Relaxed surfaces of Ca2Pt8P (P-6m2)

Miller indices refer to the conventional cell with roughly a = 5.4 Å, c = 7.8 Å. A slab's termination, or an adsorbate's site, needn't be the most stable one. Unless it was free, the lattice is the bulk crystal's, which may come from another functional.

A (0001) slab with O added as an adsorbate (4 Ca, 1 O, 2 P and 16 Pt atoms), relaxed in r2SCAN with the first 14 atoms held:
23
Lattice="5.448 0 0 0 9.4363 0 0 0 22.7439" pbc="T T F"
P 0 3.203 6.334
Ca 0 9.382 6.597
Pt 1.396 2.302 7.888
Pt 4.052 2.302 7.888
Pt 0 4.828 7.872
Pt 1.358 7.122 7.984
Pt 4.09 7.122 7.984
Pt 2.724 9.431 7.99
Ca 0 0 10.122
Pt 2.724 1.573 10.122
Pt 0 3.145 10.122
Ca 2.724 4.718 10.122
Pt 0 6.291 10.122
Pt 2.724 7.864 10.122
Pt 1.381 2.499 12.266
Pt 4.067 2.499 12.266
Pt 0 4.77 12.264
Pt 1.311 7.102 12.279
Pt 4.136 7.1 12.28
Pt 2.723 0.207 12.47
Ca 2.72 4.886 13.847
P 2.724 7.861 13.829
O 2.722 7.127 15.154

A (0001) slab with OH added as an adsorbate (4 Ca, 1 H, 1 O, 2 P and 16 Pt atoms), relaxed in r2SCAN with the first 14 atoms held:
24
Lattice="5.448 0 0 0 9.4363 0 0 0 22.7439" pbc="T T F"
P 0 3.203 6.334
Ca 0 9.382 6.597
Pt 1.396 2.302 7.888
Pt 4.052 2.302 7.888
Pt 0 4.828 7.872
Pt 1.358 7.122 7.984
Pt 4.09 7.122 7.984
Pt 2.724 9.431 7.99
Ca 0 0 10.122
Pt 2.724 1.573 10.122
Pt 0 3.145 10.122
Ca 2.724 4.718 10.122
Pt 0 6.291 10.122
Pt 2.724 7.864 10.122
Pt 4.079 2.4 12.219
Pt 5.38 4.745 12.236
Pt 2.727 0.105 12.345
Pt 1.33 2.473 12.326
Pt 1.314 7.03 12.364
Pt 4.112 7.064 12.356
Ca 2.699 4.663 13.794
P 2.708 7.936 13.911
O 1.747 2.767 14.419
H 2.066 1.915 14.731

A (0001) slab with OH added as an adsorbate (4 Ca, 1 H, 1 O, 2 P and 16 Pt atoms), relaxed in r2SCAN with the first 14 atoms held:
24
Lattice="5.448 0 0 0 9.4363 0 0 0 22.7439" pbc="T T F"
P 0 3.203 6.334
Ca 0 9.382 6.597
Pt 1.396 2.302 7.888
Pt 4.052 2.302 7.888
Pt 0 4.828 7.872
Pt 1.358 7.122 7.984
Pt 4.09 7.122 7.984
Pt 2.724 9.431 7.99
Ca 0 0 10.122
Pt 2.724 1.573 10.122
Pt 0 3.145 10.122
Ca 2.724 4.718 10.122
Pt 0 6.291 10.122
Pt 2.724 7.864 10.122
Pt 1.362 2.402 12.257
Pt 4.087 2.4 12.26
Pt 5.437 4.672 12.251
Pt 2.733 0.161 12.355
Pt 1.294 6.948 12.372
Pt 4.127 6.956 12.355
Ca 2.718 4.594 13.639
P 2.706 7.927 13.742
O 2.71 7.882 15.38
H 3.401 8.464 15.725

A (0001) slab with OH added as an adsorbate (4 Ca, 1 H, 1 O, 2 P and 16 Pt atoms), relaxed in r2SCAN with the first 14 atoms held:
24
Lattice="5.448 0 0 0 9.4363 0 0 0 22.7439" pbc="T T F"
P 0 3.203 6.334
Ca 0 9.382 6.597
Pt 1.396 2.302 7.888
Pt 4.052 2.302 7.888
Pt 0 4.828 7.872
Pt 1.358 7.122 7.984
Pt 4.09 7.122 7.984
Pt 2.724 9.431 7.99
Ca 0 0 10.122
Pt 2.724 1.573 10.122
Pt 0 3.145 10.122
Ca 2.724 4.718 10.122
Pt 0 6.291 10.122
Pt 2.724 7.864 10.122
Pt 1.368 2.39 12.247
Pt 4.08 2.39 12.247
Pt 0 4.749 12.295
Pt 1.331 7.059 12.341
Pt 4.117 7.059 12.341
Pt 2.724 0.112 12.365
Ca 2.724 4.678 13.863
P 2.724 7.929 13.914
H 0 3.455 14.51
O 0 4.423 14.46

A (0001) slab (4 Ca, 2 P and 16 Pt atoms), relaxed in r2SCAN with the first 14 atoms held:
22
Lattice="5.448 0 0 0 9.4363 0 0 0 22.7439" pbc="T T F"
P 0 3.203 6.334
Ca 0 9.382 6.597
Pt 1.396 2.302 7.888
Pt 4.052 2.302 7.888
Pt 0 4.828 7.872
Pt 1.358 7.122 7.984
Pt 4.09 7.122 7.984
Pt 2.724 9.431 7.99
Ca 0 0 10.122
Pt 2.724 1.573 10.122
Pt 0 3.145 10.122
Ca 2.724 4.718 10.122
Pt 0 6.291 10.122
Pt 2.724 7.864 10.122
Pt 1.366 2.403 12.254
Pt 4.081 2.405 12.255
Pt 0.001 4.713 12.257
Pt 2.724 0.108 12.371
Pt 1.326 7.023 12.357
Pt 4.121 7.021 12.357
Ca 2.723 4.657 13.644
P 2.724 7.917 13.909
